Relaxed structures: Fm-3m Au(111) on Pca21 HfO2(100)

10 cells of Au(111) on 3 of HfO2(100), with [1-21] along [001]; the film is strained by +3.5% and +0.0% in the plane and −2.3% along its normal. The learned potential PET-MAD placed the film on the substrate, for up to three pairs of terminations. DFT then relaxed up to 6 Å on each side of the interface, with the rest of the substrate held and the rest of the film rigid, and the same atoms of each slab alone.

The interface (Au50Hf42O84), relaxed in r2SCAN+rVV10:
176
Lattice="0 5.0371 0 -15.0441 0 0 0 0 43.2" pbc="T T F"
O -15.03 3.817 6.868
O -10.015 3.817 6.868
O -5 3.817 6.868
O -12.581 1.127 7.054
O -7.566 1.127 7.054
O -2.552 1.127 7.054
Hf -13.841 2.534 7.802
Hf -8.826 2.534 7.802
Hf -3.812 2.534 7.802
Hf -11.252 4.989 7.984
Hf -6.237 4.989 7.984
Hf -1.223 4.989 7.984
O -12.324 3.434 8.67
O -7.309 3.434 8.67
O -2.295 3.434 8.67
O -14.961 1.286 8.919
O -9.947 1.286 8.919
O -4.932 1.286 8.919
O -14.935 3.794 9.458
O -9.92 3.794 9.458
O -4.905 3.794 9.458
O -12.306 0.844 9.796
O -7.291 0.844 9.796
O -2.277 0.844 9.796
Hf -11.226 2.518 10.393
Hf -6.211 2.518 10.393
Hf -1.196 2.518 10.393
Hf -13.865 5.009 10.718
Hf -8.851 5.009 10.718
Hf -3.836 5.009 10.718
O -12.864 3.27 11.289
O -7.85 3.27 11.289
O -2.835 3.27 11.289
O -10.213 1.26 11.71
O -5.198 1.26 11.71
O -0.183 1.26 11.71
O -10.221 3.772 12.016
O -5.206 3.772 12.016
O -0.191 3.772 12.016
O -12.898 0.694 12.504
O -7.884 0.694 12.504
O -2.869 0.694 12.504
Hf -13.879 2.522 13.022
Hf -8.864 2.522 13.022
Hf -3.85 2.522 13.022
Hf -11.194 0.003 13.364
Hf -6.18 0.003 13.364
Hf -1.165 0.003 13.364
O -12.175 3.213 13.882
O -7.16 3.213 13.882
O -2.146 3.213 13.882
O -14.841 1.261 14.419
O -9.826 1.261 14.419
O -4.812 1.261 14.419
O -14.841 3.779 14.578
O -9.826 3.779 14.578
O -4.812 3.779 14.578
O -12.175 0.694 15.115
O -7.16 0.694 15.115
O -2.146 0.694 15.115
Hf -11.194 2.522 15.634
Hf -6.18 2.522 15.634
Hf -1.165 2.522 15.634
Hf -13.879 0.003 15.975
Hf -8.864 0.003 15.975
Hf -3.85 0.003 15.975
O -12.898 3.213 16.493
O -7.884 3.213 16.493
O -2.869 3.213 16.493
O -10.232 1.261 17.03
O -5.218 1.261 17.03
O -0.203 1.261 17.03
O -10.232 3.779 17.189
O -5.218 3.779 17.189
O -0.203 3.779 17.189
O -12.898 0.694 17.727
O -7.884 0.694 17.727
O -2.869 0.694 17.727
Hf -13.879 2.522 18.245
Hf -8.864 2.522 18.245
Hf -3.85 2.522 18.245
Hf -11.194 0.003 18.586
Hf -6.18 0.003 18.586
Hf -1.165 0.003 18.586
O -12.175 3.213 19.104
O -7.16 3.213 19.104
O -2.146 3.213 19.104
O -14.839 1.247 19.592
O -9.844 1.257 19.57
O -4.827 1.253 19.581
O -14.859 3.774 19.89
O -9.843 3.796 19.926
O -4.84 3.783 19.914
O -7.196 0.752 20.331
O -2.176 0.75 20.321
O -12.18 0.711 20.351
Hf -11.211 2.486 20.868
Hf -6.22 2.501 20.887
Hf -1.174 2.488 20.887
Hf -3.832 0.031 21.22
Hf -13.824 4.991 21.226
Hf -8.841 0.038 21.254
O -12.822 3.249 21.781
O -7.775 3.375 21.816
O -2.749 3.365 21.792
O -0.095 1.233 22.136
O -10.032 1.438 22.114
O -5.066 1.382 22.127
O -0.1 3.771 22.656
O -5.09 3.921 22.748
O -10.13 3.965 22.819
O -2.714 0.904 22.944
O -12.707 0.802 23.005
O -7.675 0.925 22.974
Hf -13.828 2.4 23.559
Hf -8.806 2.519 23.574
Hf -3.786 2.512 23.572
Hf -1.209 5.025 23.79
Hf -6.218 0.043 23.947
Hf -11.281 5.012 24.102
O -12.571 3.514 24.546
O -2.396 3.587 24.522
O -7.491 3.64 24.568
O -0.062 1.318 24.703
O -9.998 1.398 24.721
O -5.022 1.44 24.714
Au -10.865 3.88 26.947
Au -12.396 1.242 26.965
Au -9.374 1.345 27.035
Au -6.406 1.259 27.007
Au -3.351 1.304 27.043
Au -0.363 1.307 27.048
Au -13.891 3.792 27.031
Au -7.869 3.829 27.008
Au -4.883 3.837 26.971
Au -1.876 3.841 27.003
Au -13.878 2.08 29.317
Au -10.905 2.108 29.307
Au -7.89 2.089 29.306
Au -4.884 2.098 29.316
Au -1.863 2.088 29.319
Au -12.383 4.606 29.333
Au -9.386 4.606 29.309
Au -6.376 4.604 29.327
Au -3.381 4.598 29.327
Au -0.365 4.598 29.307
Au -13.903 0.381 31.612
Au -10.895 0.381 31.612
Au -7.886 0.381 31.612
Au -4.877 0.381 31.612
Au -1.868 0.381 31.612
Au -12.399 2.899 31.612
Au -9.39 2.899 31.612
Au -6.381 2.899 31.612
Au -3.373 2.899 31.612
Au -0.364 2.899 31.612
Au -12.399 1.21 33.921
Au -9.39 1.21 33.921
Au -6.382 1.21 33.921
Au -3.373 1.21 33.921
Au -0.364 1.21 33.921
Au -13.904 3.729 33.921
Au -10.895 3.729 33.921
Au -7.886 3.729 33.921
Au -4.877 3.729 33.921
Au -1.868 3.729 33.921
Au -13.903 2.038 36.282
Au -10.894 2.038 36.282
Au -7.885 2.038 36.282
Au -4.877 2.038 36.282
Au -1.868 2.038 36.282
Au -12.399 4.556 36.282
Au -9.39 4.556 36.282
Au -6.381 4.556 36.282
Au -3.372 4.556 36.282
Au -0.363 4.556 36.282

The strained slab of Fm-3m Au(111) alone (Au50), relaxed in r2SCAN+rVV10:
50
Lattice="0 5.0371 0 -15.0441 0 0 0 0 22.4" pbc="T T F"
Au -12.401 1.3 6.582
Au -9.395 1.3 6.583
Au -6.385 1.301 6.584
Au -3.376 1.3 6.583
Au -0.366 1.3 6.583
Au -13.906 3.818 6.583
Au -10.898 3.818 6.582
Au -7.891 3.819 6.584
Au -4.88 3.819 6.584
Au -1.872 3.818 6.583
Au -13.906 2.098 8.904
Au -10.898 2.099 8.905
Au -7.89 2.098 8.904
Au -4.881 2.098 8.904
Au -1.872 2.098 8.904
Au -12.402 4.617 8.904
Au -9.394 4.617 8.904
Au -6.386 4.616 8.904
Au -3.376 4.617 8.905
Au -0.367 4.616 8.904
Au -13.907 0.401 11.201
Au -10.898 0.401 11.201
Au -7.889 0.401 11.201
Au -4.88 0.401 11.201
Au -1.871 0.401 11.201
Au -12.402 2.919 11.201
Au -9.393 2.919 11.201
Au -6.385 2.919 11.201
Au -3.376 2.919 11.201
Au -0.367 2.919 11.201
Au -12.402 1.23 13.509
Au -9.393 1.23 13.509
Au -6.385 1.23 13.509
Au -3.376 1.23 13.509
Au -0.367 1.23 13.509
Au -13.907 3.749 13.509
Au -10.898 3.749 13.509
Au -7.889 3.749 13.509
Au -4.88 3.749 13.509
Au -1.871 3.749 13.509
Au -13.906 2.058 15.87
Au -10.897 2.058 15.87
Au -7.889 2.058 15.87
Au -4.88 2.058 15.87
Au -1.871 2.058 15.87
Au -12.402 4.576 15.87
Au -9.393 4.576 15.87
Au -6.384 4.576 15.87
Au -3.375 4.576 15.87
Au -0.366 4.576 15.87
